Relaxed point defects in MgCsI3 (P63/mmc)

Each is one defect in a periodic cell, named by the atoms that it adds and removes. Nearby atoms may have rearranged, and its site needn't be the most stable one. Unless it was free, the lattice is the bulk crystal's, which may come from another functional.

One I vacancy (Cs10I29Mg10, charge +1), relaxed in r2SCAN+rVV10:
49
Lattice="4.0822 -7.0705 6.942 12.2465 7.0705 0 0 14.141 6.942" pbc="T T T"
I 1.985 -0.942 1.732
Cs 4.258 2.411 1.728
I 6.118 5.904 1.75
I 10.273 6.129 1.73
Mg 8.181 0.009 3.473
Mg 4.068 7.021 3.485
Mg 12.245 6.825 3.641
Cs 4.105 -2.285 5.106
I 1.978 1.2 5.118
I 10.287 8.284 5.114
I 10.192 1.146 5.227
I 6.134 1.154 5.207
I 2.062 8.214 5.209
I 6.104 8.237 5.217
Cs 4.103 11.787 5.17
I 8.167 11.797 5.201
I 10.198 15.289 5.184
I 14.36 1.207 5.308
I 12.247 4.626 5.269
I 4.088 4.723 5.253
Cs 8.139 4.702 5.252
Cs 12.256 11.849 5.329
Mg 8.146 -0.049 6.944
Mg 4.086 7.093 6.95
Mg 8.176 14.155 6.932
Mg 12.267 7.073 6.967
Cs 4.086 2.312 8.639
I 14.291 5.807 8.638
I 10.211 5.928 8.637
I 6.127 -1.317 8.685
I 8.08 2.288 8.677
Cs 12.086 2.388 8.737
I 6.116 5.973 8.722
I 12.298 9.38 8.665
I 4.044 9.477 8.686
Cs 8.161 9.46 8.668
I 6.145 13.008 8.667
I 10.187 12.957 8.676
I 14.312 13.013 8.719
I 8.252 16.516 8.678
Cs 12.247 16.477 8.67
Mg 12.26 7.043 10.412
Mg 4.086 7.139 10.389
I 4.092 4.637 12.061
I 10.229 8.239 12.133
I 8.163 11.789 12.134
Cs 12.226 11.774 12.111
I 6.049 8.297 12.252
Mg 4.087 6.817 13.706

One I vacancy (Cs10I29Mg10, charge -1), relaxed in r2SCAN+rVV10:
49
Lattice="4.0822 -7.0705 6.942 12.2465 7.0705 0 0 14.141 6.942" pbc="T T T"
Mg 12.234 7.444 0.329
Cs 3.939 2.147 1.729
I 9.969 5.69 1.711
I 6.003 5.831 1.754
Mg 12.238 7.454 3.138
Mg 4.04 7.036 3.495
I 12.231 4.907 5.034
Cs 4.019 -2.289 5.072
Cs 8.233 4.778 5.115
I 6.132 1.124 5.209
I 10.17 1.185 5.22
I 2.024 1.287 5.159
I 14.306 1.309 5.246
I 6.1 8.226 5.211
I 10.22 8.371 5.163
I 8.151 11.802 5.154
I 10.195 15.303 5.172
I 4.119 4.727 5.26
I 2.06 8.223 5.267
Cs 4.014 11.821 5.293
Cs 12.255 11.827 5.276
Mg 12.246 7.093 6.821
Mg 8.185 14.097 6.917
Mg 8.126 -0.041 6.957
Mg 4.127 7.017 7.003
Cs 12.378 2.178 8.638
I 14.274 5.819 8.596
I 10.245 5.872 8.591
I 6.082 -1.281 8.706
Cs 4.082 2.334 8.698
I 8.13 2.282 8.691
I 4.163 9.303 8.702
Cs 8.207 9.379 8.684
I 12.281 9.376 8.661
I 2.251 12.755 8.66
I 6.235 12.844 8.656
I 10.252 12.969 8.664
I 8.072 16.372 8.664
Cs 12.253 16.626 8.72
I 6.135 5.839 8.761
I 14.336 12.964 8.759
Mg 12.256 7.027 10.35
Mg 8.19 14.092 10.41
Mg 4.113 7.079 10.544
I 10.234 8.21 12.105
I 6.117 8.351 12.223
I 8.205 11.791 12.152
Cs 12.315 11.839 12.227
I 4.076 4.853 12.294

One Cs vacancy (Cs9I30Mg10, charge -1), relaxed in r2SCAN+rVV10:
49
Lattice="4.0822 -7.0705 6.942 12.2465 7.0705 0 0 14.141 6.942" pbc="T T T"
I 8.144 2.352 1.735
I 6.122 5.915 1.731
I 10.223 5.875 1.716
I 12.251 9.386 1.72
Cs 4.045 2.376 1.782
Mg 4.065 7.068 3.479
Mg 12.252 7.075 3.471
Cs 4.071 -2.341 5.235
I 8.156 -2.344 5.206
I 2.032 1.14 5.186
I 6.147 1.183 5.192
I 10.19 1.17 5.21
I 4.121 4.746 5.194
Cs 8.172 4.735 5.206
I 12.245 4.703 5.178
I 10.228 8.203 5.191
I 2.087 8.276 5.209
I 6.125 8.254 5.197
Cs 4.094 11.786 5.186
I 8.127 11.82 5.203
I 10.174 15.334 5.21
Mg 4.085 -7.06 6.938
Mg 8.154 -0.003 6.947
Mg 4.073 7.066 6.923
Mg 12.261 7.075 6.928
Mg 8.17 14.142 6.921
Cs 8.211 9.445 8.61
Cs 12.247 16.449 8.625
I 6.148 -1.146 8.665
Cs 4.03 2.335 8.674
I 8.173 2.346 8.667
Cs 12.286 2.38 8.728
I 6.122 5.905 8.673
I 10.211 5.89 8.664
I 14.249 5.89 8.658
I 4.111 9.417 8.679
I 12.235 9.395 8.677
I 2.027 12.947 8.656
I 6.123 12.987 8.686
I 10.178 12.993 8.681
I 14.321 12.982 8.674
Mg 4.076 7.067 10.395
Mg 12.254 7.078 10.41
Mg 8.176 14.138 10.401
I 4.087 4.733 12.142
I 6.111 8.245 12.13
Cs 12.244 11.764 12.12
I 14.297 15.312 12.135
I 10.183 8.254 12.153

One Mg vacancy (Cs10I30Mg9, charge -2), relaxed in r2SCAN+rVV10:
49
Lattice="4.0822 -7.0705 6.942 12.2465 7.0705 0 0 14.141 6.942" pbc="T T T"
Cs 3.885 2.232 1.641
I 6.077 5.88 1.701
I 12.244 9.501 1.848
I 2.128 -1.229 1.898
I 10.151 5.831 1.86
Mg 12.249 7.072 3.259
Mg 4.088 7.071 3.451
Cs 4.027 -2.529 5.197
I 8.197 -2.322 5.207
I 6.116 1.152 5.18
I 10.161 1.199 5.203
I 4.109 4.713 5.15
Cs 8.199 4.761 5.158
I 2.066 8.191 5.188
I 6.108 8.241 5.154
Cs 12.259 11.725 5.164
I 8.148 11.786 5.214
I 10.201 15.268 5.233
I 2.02 1.17 5.273
I 12.218 4.765 5.281
I 10.209 8.265 5.266
Cs 3.9 11.871 5.322
Mg 8.15 0.019 6.926
Mg 4.103 7.036 6.95
Mg 12.231 7.095 6.933
Mg 8.182 14.111 6.956
Cs 12.441 2.252 8.55
I 6.127 5.863 8.612
I 4.113 9.365 8.6
I 14.312 12.962 8.613
I 6.13 -1.132 8.651
I 8.183 2.346 8.665
Cs 4.072 2.407 8.714
I 10.226 5.895 8.727
I 14.267 5.94 8.698
Cs 8.135 9.372 8.724
I 12.224 9.421 8.731
I 6.172 12.93 8.681
I 10.215 12.981 8.703
I 8.135 16.451 8.678
Cs 12.313 16.655 8.696
Mg 12.245 7.062 10.431
Mg 8.166 14.136 10.413
Mg 4.088 7.053 10.621
I 4.093 4.62 12.028
I 6.188 8.29 12.022
I 14.214 15.355 11.988
I 10.256 8.25 12.179
Cs 12.451 11.89 12.241

One Mg vacancy (Cs10I30Mg9, charge -1, atomic moments summing to 0.7 μB), relaxed in r2SCAN+rVV10:
49
Lattice="4.0822 -7.0705 6.942 12.2465 7.0705 0 0 14.141 6.942" pbc="T T T"
Cs 3.93 2.262 1.636
I 6.093 5.886 1.706
I 12.25 9.479 1.807
I 2.1 -1.228 1.867
I 10.158 5.828 1.854
Mg 12.244 7.074 3.281
Mg 4.09 7.076 3.455
Cs 4.047 -2.48 5.203
I 8.196 -2.33 5.219
I 2.014 1.165 5.242
I 6.115 1.153 5.187
I 10.169 1.2 5.196
I 4.092 4.716 5.176
Cs 8.183 4.747 5.158
I 2.055 8.205 5.199
I 6.105 8.245 5.165
I 10.216 8.245 5.24
Cs 12.252 11.735 5.162
I 8.153 11.779 5.222
I 10.195 15.275 5.223
I 12.23 4.749 5.266
Cs 3.942 11.853 5.327
Mg 8.154 0.021 6.928
Mg 4.101 7.045 6.948
Mg 12.234 7.085 6.932
Mg 8.181 14.108 6.955
Cs 12.395 2.275 8.551
I 6.121 5.884 8.639
I 4.105 9.379 8.615
I 14.318 12.967 8.641
I 6.139 -1.141 8.659
I 8.178 2.348 8.662
Cs 4.081 2.395 8.718
I 10.231 5.89 8.713
I 14.276 5.927 8.685
Cs 8.153 9.386 8.721
I 12.24 9.411 8.709
I 6.167 12.928 8.689
I 10.218 12.976 8.696
I 8.136 16.454 8.667
Cs 12.29 16.607 8.685
Mg 12.243 7.054 10.429
Mg 8.167 14.134 10.414
Mg 4.091 7.056 10.598
I 6.178 8.297 12.023
I 14.234 15.358 12.016
I 4.09 4.65 12.071
I 10.242 8.244 12.178
Cs 12.405 11.865 12.246

One interstitial I atom (Cs10I31Mg10, charge +1), loosely relaxed in r2SCAN+rVV10:
51
Lattice="4.0822 -7.0705 6.942 12.2465 7.0705 0 0 14.141 6.942" pbc="T T T"
I 1.99 -1.072 1.675
I 6.134 5.932 1.726
Cs 4.363 2.447 1.824
I 8.237 2.363 1.766
I 10.251 5.931 1.771
I 11.444 9.535 2.922
Mg 8.154 0.005 3.49
Mg 4.08 7.075 3.468
Mg 12.279 6.828 3.603
Cs 4.056 -2.129 4.807
I 8.093 -2.349 5.224
I 1.993 1.143 5.229
I 6.12 1.184 5.208
I 10.158 1.157 5.224
I 4.082 4.731 5.201
Cs 8.095 4.651 5.245
I 2.084 8.28 5.213
I 6.115 8.261 5.169
Cs 4.18 11.738 5.164
I 8.259 11.8 5.222
I 10.193 15.369 5.246
I 12.303 4.628 5.29
I 10.081 8.08 5.481
Cs 12.308 12.067 5.518
Mg 4.101 7.088 6.904
Mg 8.202 14.161 6.949
Mg 8.13 -0.02 6.957
Mg 12.315 7.045 7.05
I 4.78 -4.59 7.482
Cs 4.086 2.334 8.643
Cs 11.928 2.38 8.606
I 6.132 5.946 8.625
I 4.027 9.429 8.646
I 6.16 12.991 8.64
I 6.136 -1.158 8.729
I 8.063 2.352 8.656
I 10.231 5.897 8.741
I 14.325 5.941 8.704
I 12.26 9.42 8.715
Cs 8.173 9.511 8.674
I 14.337 12.935 8.653
I 10.196 12.969 8.732
Cs 12.252 16.434 8.682
Mg 4.058 7.048 10.319
Mg 12.284 7.078 10.452
I 6.244 8.162 11.892
I 4.157 4.646 12.044
Cs 12.172 11.735 12.113
I 14.273 15.154 12.093
I 10.238 8.229 12.168
Mg 16.246 13.883 13.745

One interstitial I atom (Cs10I31Mg10, charge -1), loosely relaxed in r2SCAN+rVV10:
51
Lattice="4.0822 -7.0705 6.942 12.2465 7.0705 0 0 14.141 6.942" pbc="T T T"
I 12.322 9.172 1.574
I 6.072 5.857 1.735
I 8.197 2.253 1.86
I 9.925 5.873 1.966
Cs 4.233 2.499 2.083
I 1.635 -1.618 2.267
Mg 4.068 6.97 3.387
Mg 11.953 6.974 3.53
Cs 4.136 11.211 4.667
I 2.028 8.084 4.985
I 6.168 8.106 5.048
I 6.07 1.03 5.218
I 1.898 1.187 5.198
I 10.139 1.162 5.244
I 4.086 4.667 5.233
Cs 12.248 11.751 5.229
Cs 8.073 4.662 5.265
I 10.167 8.382 5.314
I 8.142 11.876 5.261
I 10.442 15.292 5.279
Cs 3.722 -2.159 5.374
I 11.931 4.774 5.556
I 3.791 14.054 6.622
Mg 8.13 -0.116 6.901
Mg 4.107 7.055 6.855
Mg 1.136 14.21 6.861
Mg 12.183 7.139 7.038
Mg 8.238 14.137 7.024
I 3.879 9.491 8.192
I 8.131 2.266 8.53
I 6.118 -1.32 8.626
Cs 4.136 2.333 8.609
Cs 12.294 2.293 8.623
I 14.343 12.939 8.603
Cs 12.103 16.378 8.629
I 6.096 6.025 8.677
I 12.449 9.448 8.667
I 10.326 12.906 8.703
I 14.299 5.859 8.753
Cs 8.294 9.422 8.791
I 10.211 6.061 8.89
I 6.387 12.767 8.864
Mg 3.839 7.366 10.3
Mg 12.416 7.156 10.495
Mg 8.275 14.001 10.476
I 5.64 9.02 11.556
I 14.027 15.517 11.874
I 10.719 8.634 12.131
I 4.178 5.068 12.216
I 8.352 11.72 12.243
Cs 12.469 12.017 12.311

One interstitial Cs atom (Cs11I30Mg10, charge +1), loosely relaxed in r2SCAN+rVV10:
51
Lattice="4.0822 -7.0705 6.942 12.2465 7.0705 0 0 14.141 6.942" pbc="T T T"
I 6.112 5.756 1.719
I 10.111 5.984 1.73
I 8.287 2.354 1.837
I 12.122 9.459 1.826
I 1.801 -1.113 2.03
Cs 4.123 2.436 2.113
Mg 4.081 6.839 3.397
Mg 12.021 7.171 3.597
Cs 4.076 10.863 4.358
I 14.228 1.262 5.144
I 2.028 8.012 5.072
I 6.156 8.047 5.073
I 6.141 1.077 5.199
I 10.278 1.125 5.234
Cs 8.149 4.637 5.213
I 10.348 15.324 5.227
Cs 3.856 -2.139 5.267
I 1.917 1.242 5.285
I 4.13 4.635 5.306
I 12.054 4.798 5.322
I 10.104 8.326 5.336
Cs 12.182 11.746 5.255
I 7.98 11.908 5.288
Cs 3.982 13.56 6.377
Mg 8.187 -0.214 6.866
Mg 4.104 7.057 6.908
Mg 16.167 0.167 6.993
Mg 12.179 7.123 7.03
Mg 8.339 14.223 7.012
I 8.145 2.132 8.398
I 4.019 9.52 8.409
I 6.141 -1.347 8.613
Cs 4.075 2.267 8.597
Cs 12.194 2.381 8.632
I 14.234 5.894 8.719
I 6.165 6.067 8.742
Cs 8.229 9.511 8.711
I 12.315 9.455 8.72
I 10.322 12.983 8.659
I 14.396 12.981 8.723
Cs 12.244 16.515 8.7
I 10.178 6.008 8.832
I 6.331 12.955 8.863
Mg 4.066 7.248 10.372
Mg 12.334 7.143 10.471
Mg 8.331 14.157 10.47
I 5.794 8.783 12.089
I 8.319 11.754 12.101
Cs 12.444 11.92 12.124
I 4.358 4.937 12.238
I 10.572 8.636 12.218

One interstitial Mg atom (Cs10I30Mg11, charge +2), loosely relaxed in r2SCAN+rVV10:
51
Lattice="4.0822 -7.0705 6.942 12.2465 7.0705 0 0 14.141 6.942" pbc="T T T"
I 6.146 5.933 1.722
I 12.303 9.385 1.733
I 10.279 5.866 1.759
Cs 4.085 2.761 2.199
Mg 8.281 0.127 3.53
Mg 4.087 7.07 3.467
Mg 12.141 7.183 3.542
Cs 4.087 11.391 4.736
I 12.319 4.791 5.123
I 1.995 1.213 5.213
I 6.16 1.185 5.165
I 10.257 1.222 5.226
Cs 8.204 4.724 5.237
I 2.03 8.198 5.217
I 6.126 8.195 5.198
I 10.184 8.28 5.246
I 8.106 11.826 5.2
Cs 12.22 11.804 5.215
I 10.13 15.349 5.173
Cs 4.078 -2.267 5.307
I 4.097 4.779 5.307
Mg 8.181 -0.037 6.912
Mg 16.242 -0.007 6.95
Mg 12.247 7.071 6.94
Mg 4.082 14.139 6.937
Mg 8.25 14.149 6.925
Mg 4.074 7.108 6.968
Cs 4.045 2.348 8.644
I 8.153 2.293 8.569
I 14.318 5.861 8.621
Cs 8.171 9.339 8.569
I 2.156 12.966 8.58
I 6.021 12.971 8.557
I 8.117 16.469 8.645
I 6.126 -1.124 8.682
Cs 12.276 2.339 8.665
I 10.245 5.849 8.663
I 6.091 5.885 8.713
I 10.112 12.927 8.683
I 14.242 12.93 8.656
Cs 12.232 16.41 8.673
I 4.131 9.366 8.762
I 12.188 9.358 8.755
Mg 12.35 6.957 10.33
Mg 3.974 6.951 10.35
I 8.121 11.847 12.061
Cs 12.264 11.872 12.146
I 14.38 15.359 12.134
I 4.132 4.75 12.17
I 10.088 8.245 12.234
I 6.229 8.247 12.267

One interstitial Mg atom (Cs10I30Mg11, charge +1, atomic moments summing to 0.4 μB), loosely relaxed in r2SCAN+rVV10:
51
Lattice="4.0822 -7.0705 6.942 12.2465 7.0705 0 0 14.141 6.942" pbc="T T T"
I 6.147 5.937 1.741
I 10.222 5.888 1.747
I 12.289 9.399 1.73
I 1.999 -1.217 1.768
Cs 4.085 2.751 2.226
Mg 8.231 0.042 3.495
Mg 4.086 7.073 3.468
Mg 12.187 7.119 3.506
Cs 4.084 11.409 4.717
I 8.168 -2.334 5.204
I 2.009 1.192 5.222
I 6.159 1.168 5.198
I 10.223 1.185 5.202
I 14.311 1.194 5.203
Cs 8.207 4.718 5.226
I 12.266 4.759 5.193
I 2.027 8.202 5.199
I 6.132 8.204 5.197
I 10.202 8.264 5.216
I 8.126 11.81 5.2
Cs 12.21 11.792 5.225
I 10.193 15.316 5.184
Cs 4.077 -2.3 5.266
I 4.083 4.78 5.322
Mg 8.184 -0.044 6.916
Mg 16.262 -0.002 6.944
Mg 12.246 7.072 6.938
Mg 8.231 14.141 6.929
Mg 4.07 7.12 6.963
Mg 4.084 14.163 6.954
I 8.166 2.299 8.561
Cs 8.172 9.372 8.609
I 6.118 -1.126 8.681
Cs 4.041 2.355 8.654
Cs 12.285 2.351 8.653
I 6.091 5.904 8.675
I 10.237 5.876 8.655
I 14.294 5.878 8.653
I 4.079 9.407 8.676
I 12.237 9.385 8.686
I 6.17 12.913 8.7
I 10.178 12.943 8.671
I 14.276 12.968 8.675
I 8.135 16.47 8.654
Cs 12.227 16.45 8.674
Mg 4.021 7.031 10.383
Mg 12.309 7.019 10.366
I 6.082 8.291 12.118
I 10.246 8.271 12.096
Cs 12.269 11.829 12.146
I 4.117 4.741 12.163

I in place of one Cs atom (Cs9I31Mg10, charge -2), relaxed in r2SCAN+rVV10:
50
Lattice="4.0822 -7.0705 6.942 12.2465 7.0705 0 0 14.141 6.942" pbc="T T T"
I 10.227 5.826 1.693
I 6.13 5.908 1.727
I 12.267 9.326 1.709
I 8.113 2.354 1.766
Cs 3.986 2.398 1.906
Mg 4.048 7.031 3.486
Mg 12.271 7.01 3.466
Cs 4.045 11.8 5.148
I 8.12 -2.371 5.215
I 2.085 1.006 5.173
I 10.179 1.131 5.229
I 6.143 1.165 5.222
I 12.258 4.627 5.174
I 4.181 4.728 5.206
Cs 8.189 4.673 5.238
I 10.213 8.05 5.176
I 6.13 8.228 5.196
I 2.125 8.309 5.19
I 7.982 11.854 5.209
I 10.091 15.403 5.218
Cs 4.067 -2.413 5.257
I 12.185 11.736 5.251
Mg 4.048 7.033 6.912
Mg 12.29 7.02 6.927
Mg 8.132 14.161 6.923
Mg 8.138 -0.04 6.967
Cs 8.303 9.482 8.384
Cs 12.242 16.338 8.489
I 2.011 12.877 8.618
I 6.14 -1.16 8.679
Cs 3.968 2.276 8.653
I 8.198 2.323 8.675
I 6.118 5.884 8.666
I 10.197 5.871 8.663
I 14.231 5.871 8.691
I 12.23 9.344 8.661
I 4.128 9.391 8.669
I 6.076 13.013 8.708
I 10.113 12.983 8.686
I 14.332 12.953 8.67
Cs 12.37 2.411 8.938
Mg 4.051 7.037 10.375
Mg 12.235 7.098 10.413
Mg 8.166 14.116 10.414
I 4.063 4.712 12.126
I 6.088 8.201 12.114
Cs 12.201 11.761 12.073
I 14.28 15.277 12.127
I 10.143 8.284 12.157
Mg 16.317 14.131 13.868

I in place of one Cs atom (Cs9I31Mg10, charge -1, atomic moments summing to 0.6 μB), loosely relaxed in r2SCAN+rVV10:
50
Lattice="4.0822 -7.0705 6.942 12.2465 7.0705 0 0 14.141 6.942" pbc="T T T"
I 12.332 9.369 1.639
I 8.159 2.34 1.749
I 6.124 5.876 1.723
Cs 4.052 2.373 1.802
I 10.193 5.966 1.768
Mg 12.327 7.098 3.433
Mg 4.083 7.02 3.482
Cs 4.092 -2.425 5.223
I 8.132 -2.368 5.217
I 2.172 0.98 5.176
I 10.204 1.131 5.214
I 6.174 1.172 5.226
I 4.108 4.694 5.199
Cs 8.122 4.66 5.215
I 12.122 4.771 5.173
I 2.094 8.224 5.198
I 6.18 8.171 5.214
I 10.381 8.482 5.187
I 12.04 11.455 5.204
Cs 4.013 11.763 5.178
I 7.915 11.815 5.186
I 10.153 15.263 5.238
Mg 4.076 7.005 6.92
Mg 8.126 14.12 6.931
Mg 8.16 -0.028 6.962
Mg 12.339 7.089 6.951
I 10.163 5.991 8.581
I 4.113 9.374 8.642
Cs 8.197 9.465 8.617
I 1.991 12.868 8.624
Cs 12.224 16.378 8.572
I 6.146 -1.158 8.674
Cs 4.032 2.277 8.673
I 8.212 2.327 8.696
Cs 12.258 2.412 8.733
I 6.091 5.833 8.686
I 14.215 5.83 8.682
I 12.298 9.366 8.738
I 10.115 12.933 8.686
I 6.079 13 8.709
I 14.305 12.956 8.665
Mg 4.045 7.033 10.382
Mg 12.224 7.062 10.422
Mg 8.171 14.116 10.412
I 6.104 8.181 12.095
Cs 12.224 11.734 12.106
I 14.279 15.327 12.115
I 4.011 4.703 12.163
I 10.165 8.273 12.163
Mg 16.307 14.135 13.858

I in place of one Mg atom (Cs10I31Mg9, charge +1), relaxed in r2SCAN+rVV10:
50
Lattice="4.0822 -7.0705 6.942 12.2465 7.0705 0 0 14.141 6.942" pbc="T T T"
I 0.007 0.005 0.001
I 6.146 5.857 1.677
I 10.261 5.853 1.732
Cs 4.211 2.305 1.844
I 8.231 2.398 1.78
I 12.361 9.378 1.763
I 2.308 -1.412 2.344
Mg 4.132 7.037 3.419
Mg 8.167 0 3.474
Mg 12.485 6.898 3.725
I 4.14 4.722 5.144
I 6.204 8.174 5.116
I 10.289 8.244 5.102
I 2.08 8.27 5.12
I 6.105 1.117 5.225
I 10.128 1.154 5.238
Cs 4.164 11.761 5.184
I 8.209 11.839 5.219
I 10.18 15.418 5.194
Cs 12.225 11.873 5.258
I 2.021 1.255 5.41
Cs 8.116 4.664 5.369
I 12.113 4.717 5.449
Cs 4.068 -2.341 5.5
Mg 4.152 7.044 6.832
Mg 8.151 -0.062 6.919
Mg 8.184 14.205 6.966
Mg 12.181 7.096 7.052
I 4.219 9.42 8.435
Cs 12.271 16.479 8.393
Cs 8.216 9.478 8.515
I 14.316 12.883 8.48
Cs 4.108 2.269 8.626
I 6.207 12.991 8.646
I 6.158 -1.269 8.696
I 8.12 2.303 8.661
Cs 12.169 2.378 8.702
I 12.202 9.422 8.739
I 10.224 13.023 8.658
I 6.044 5.891 8.774
I 14.254 5.871 8.764
I 10.131 5.97 8.771
Mg 3.848 7.241 10.16
Mg 12.205 7.108 10.467
I 14.024 15.554 11.546
Cs 12.127 11.84 12.043
I 3.973 4.768 12.117
I 6.069 8.301 12.145
I 8.102 11.74 12.112
I 10.195 8.291 12.211

I in place of one Mg atom (Cs10I31Mg9, charge +3), relaxed in r2SCAN+rVV10:
50
Lattice="4.0822 -7.0705 6.942 12.2465 7.0705 0 0 14.141 6.942" pbc="T T T"
I 0.005 0.004 0.001
I 8.211 2.385 1.744
I 10.162 5.833 1.69
I 12.26 9.483 1.717
Cs 4.302 2.49 1.848
I 6.173 5.929 1.786
Mg 8.167 0.001 3.472
Mg 4.097 7.071 3.505
Mg 12.262 7.023 3.661
I 2.043 1.163 5.141
I 12.29 4.642 5.124
I 10.221 8.185 5.128
Cs 4.289 11.703 5.079
I 10.237 1.114 5.212
I 6.196 1.193 5.238
I 2.036 8.312 5.218
I 8.22 11.836 5.199
I 10.168 15.386 5.157
Cs 4.188 -2.157 5.31
I 14.232 1.211 5.263
I 4.035 4.764 5.279
I 6.113 8.237 5.265
Cs 12.239 11.911 5.333
Cs 8.078 4.659 5.379
Mg 4.061 7.111 6.929
Mg 8.14 14.179 6.919
Mg 8.194 -0.036 6.964
Mg 12.273 7.031 6.958
Cs 8.254 9.482 8.503
Cs 4.092 2.231 8.553
I 10.217 5.907 8.621
I 12.294 9.379 8.606
I 2.1 12.928 8.622
I 10.136 12.946 8.646
Cs 12.144 16.299 8.573
I 6.165 -1.242 8.728
I 8.111 2.306 8.686
I 14.296 5.828 8.667
I 6.097 13.03 8.674
I 14.293 12.977 8.748
Cs 12.048 2.442 8.81
I 6.115 5.957 8.756
I 4.042 9.501 8.766
Mg 4.076 7.118 10.226
Mg 12.237 7.071 10.38
Cs 12.035 11.651 12.03
I 10.159 8.212 12.099
I 8.12 11.756 12.143
I 4.096 4.664 12.167
I 6.179 8.317 12.195

I in place of one Mg atom (Cs10I31Mg9, charge -1), relaxed in r2SCAN+rVV10:
50
Lattice="4.0822 -7.0705 6.942 12.2465 7.0705 0 0 14.141 6.942" pbc="T T T"
Cs 3.981 2.424 1.617
I 6.047 5.922 1.654
I 8.096 2.34 1.771
I 12.251 9.453 1.946
I 10.091 5.855 2.036
I 2.27 -1.04 2.486
Mg 4.064 7.142 3.382
Mg 8.098 -0.006 3.459
Mg 12.04 7.16 3.536
Cs 4.246 11.813 4.937
I 6.11 8.3 5.043
I 6.047 1.147 5.14
I 4.065 4.783 5.057
I 2.061 8.33 5.071
I 8.111 -2.322 5.197
I 10.11 1.198 5.206
Cs 8.132 4.762 5.238
I 8.19 11.824 5.249
Cs 12.246 11.807 5.187
I 1.98 1.243 5.395
I 12.174 4.78 5.432
I 10.174 8.333 5.424
I 10.223 15.301 5.359
Cs 4.066 -2.669 5.54
Mg 4.069 7.154 6.819
Mg 8.094 0.027 6.89
I 1.102 12.169 6.961
Mg 8.157 14.146 6.992
Mg 12.239 7.135 7.066
Cs 4.127 2.327 8.385
I 14.259 13.05 8.44
I 6.103 5.988 8.462
I 4.016 9.499 8.507
I 6.095 -1.112 8.626
Cs 12.402 2.273 8.589
I 8.148 2.404 8.569
I 6.123 12.96 8.643
Cs 8.13 9.457 8.705
I 10.156 12.932 8.745
I 10.23 5.976 8.792
I 14.276 5.96 8.796
I 12.31 9.476 8.833
Cs 12.099 16.358 8.979
Mg 4.054 7.293 10.371
Mg 12.276 7.133 10.515
I 3.808 4.587 11.423
I 6.206 8.263 11.882
I 14.238 15.29 12.04
I 10.25 8.314 12.224
Cs 12.223 11.87 12.281

I in place of one Mg atom (Cs10I31Mg9, charge -3), loosely relaxed in r2SCAN+rVV10:
50
Lattice="4.0822 -7.0705 6.942 12.2465 7.0705 0 0 14.141 6.942" pbc="T T T"
Cs 4.01 2.569 1.623
I 5.932 5.981 1.552
I 8.208 2.311 1.815
I 12.22 9.354 1.896
I 9.495 6.362 2.387
I 2.872 -0.714 2.558
Mg 12.317 6.618 2.626
Mg 4.042 7.188 3.328
I 5.975 8.535 4.937
I 6.022 1.055 5.017
I 4.24 4.822 4.974
I 2.024 8.261 5.008
I 12.226 4.936 5.149
Cs 12.169 11.793 5.069
I 8.134 -2.358 5.194
I 10.104 1.207 5.227
I 8.217 11.86 5.16
Cs 8.226 4.845 5.403
I 10.308 15.255 5.367
Cs 4.047 -2.694 5.483
I 1.869 1.564 5.482
I 10.015 8.487 5.705
Cs 3.633 11.91 5.665
Mg 8.007 0.043 6.837
Mg 4.061 7.202 6.75
Mg 12.176 7.295 6.929
Mg 8.273 14.102 6.975
I 12.371 18.988 7.467
Cs 4.104 2.204 8.221
I 14.257 12.964 8.19
I 6.239 6.262 8.276
I 7.972 2.429 8.49
I 6.029 -1.151 8.589
Cs 12.257 2.585 8.592
I 3.909 9.44 8.636
I 6.36 12.79 8.587
I 14.249 5.977 8.651
I 10.241 5.926 8.824
I 10.245 12.851 8.759
Cs 8.272 9.433 8.931
I 12.321 9.491 9.034
Cs 12.239 15.928 9.145
Mg 4.125 7.113 10.38
Mg 8.178 14.065 10.386
Mg 12.274 7.117 10.498
I 4.18 4.444 10.959
I 6.175 8.208 11.994
I 14.322 15.154 12.115
I 10.268 8.255 12.317
Cs 12.903 11.756 12.684

I in place of one Mg atom (Cs10I31Mg9, charge +2, atomic moments summing to 0.7 μB), relaxed in r2SCAN+rVV10:
50
Lattice="4.0822 -7.0705 6.942 12.2465 7.0705 0 0 14.141 6.942" pbc="T T T"
I 6.148 5.883 1.737
I 10.161 5.907 1.674
I 12.329 9.416 1.716
Cs 4.255 2.399 1.837
I 8.233 2.393 1.76
I 2.134 -1.383 2.03
Mg 8.166 0.001 3.47
Mg 4.107 7.051 3.467
Mg 12.362 6.956 3.688
I 10.26 8.241 5.099
Cs 4.228 11.715 5.136
I 10.19 1.109 5.215
I 6.153 1.16 5.229
I 4.076 4.738 5.22
I 6.165 8.192 5.189
I 2.071 8.295 5.184
I 8.207 11.844 5.209
I 10.181 15.399 5.172
Cs 4.14 -2.231 5.336
I 2.041 1.188 5.258
I 12.135 4.687 5.298
Cs 12.238 11.886 5.3
Cs 8.099 4.663 5.382
Mg 8.173 -0.05 6.94
Mg 4.113 7.072 6.884
I 0.003 14.141 6.941
Mg 8.16 14.194 6.943
Mg 12.223 7.072 7.003
Cs 8.236 9.479 8.502
Cs 4.097 2.259 8.586
I 4.198 9.456 8.587
I 14.296 12.955 8.63
Cs 12.195 16.372 8.552
I 6.155 -1.251 8.713
I 8.124 2.298 8.674
Cs 12.108 2.425 8.75
I 14.268 5.849 8.702
I 10.169 5.948 8.697
I 12.255 9.411 8.665
I 6.143 13.033 8.666
I 10.18 12.986 8.653
I 6.072 5.896 8.782
Mg 3.977 7.185 10.201
Mg 12.228 7.093 10.417
I 14.202 15.521 11.854
Cs 12.079 11.746 12.044
I 10.184 8.259 12.149
I 8.095 11.751 12.125
I 4.007 4.721 12.171
I 6.182 8.233 12.219
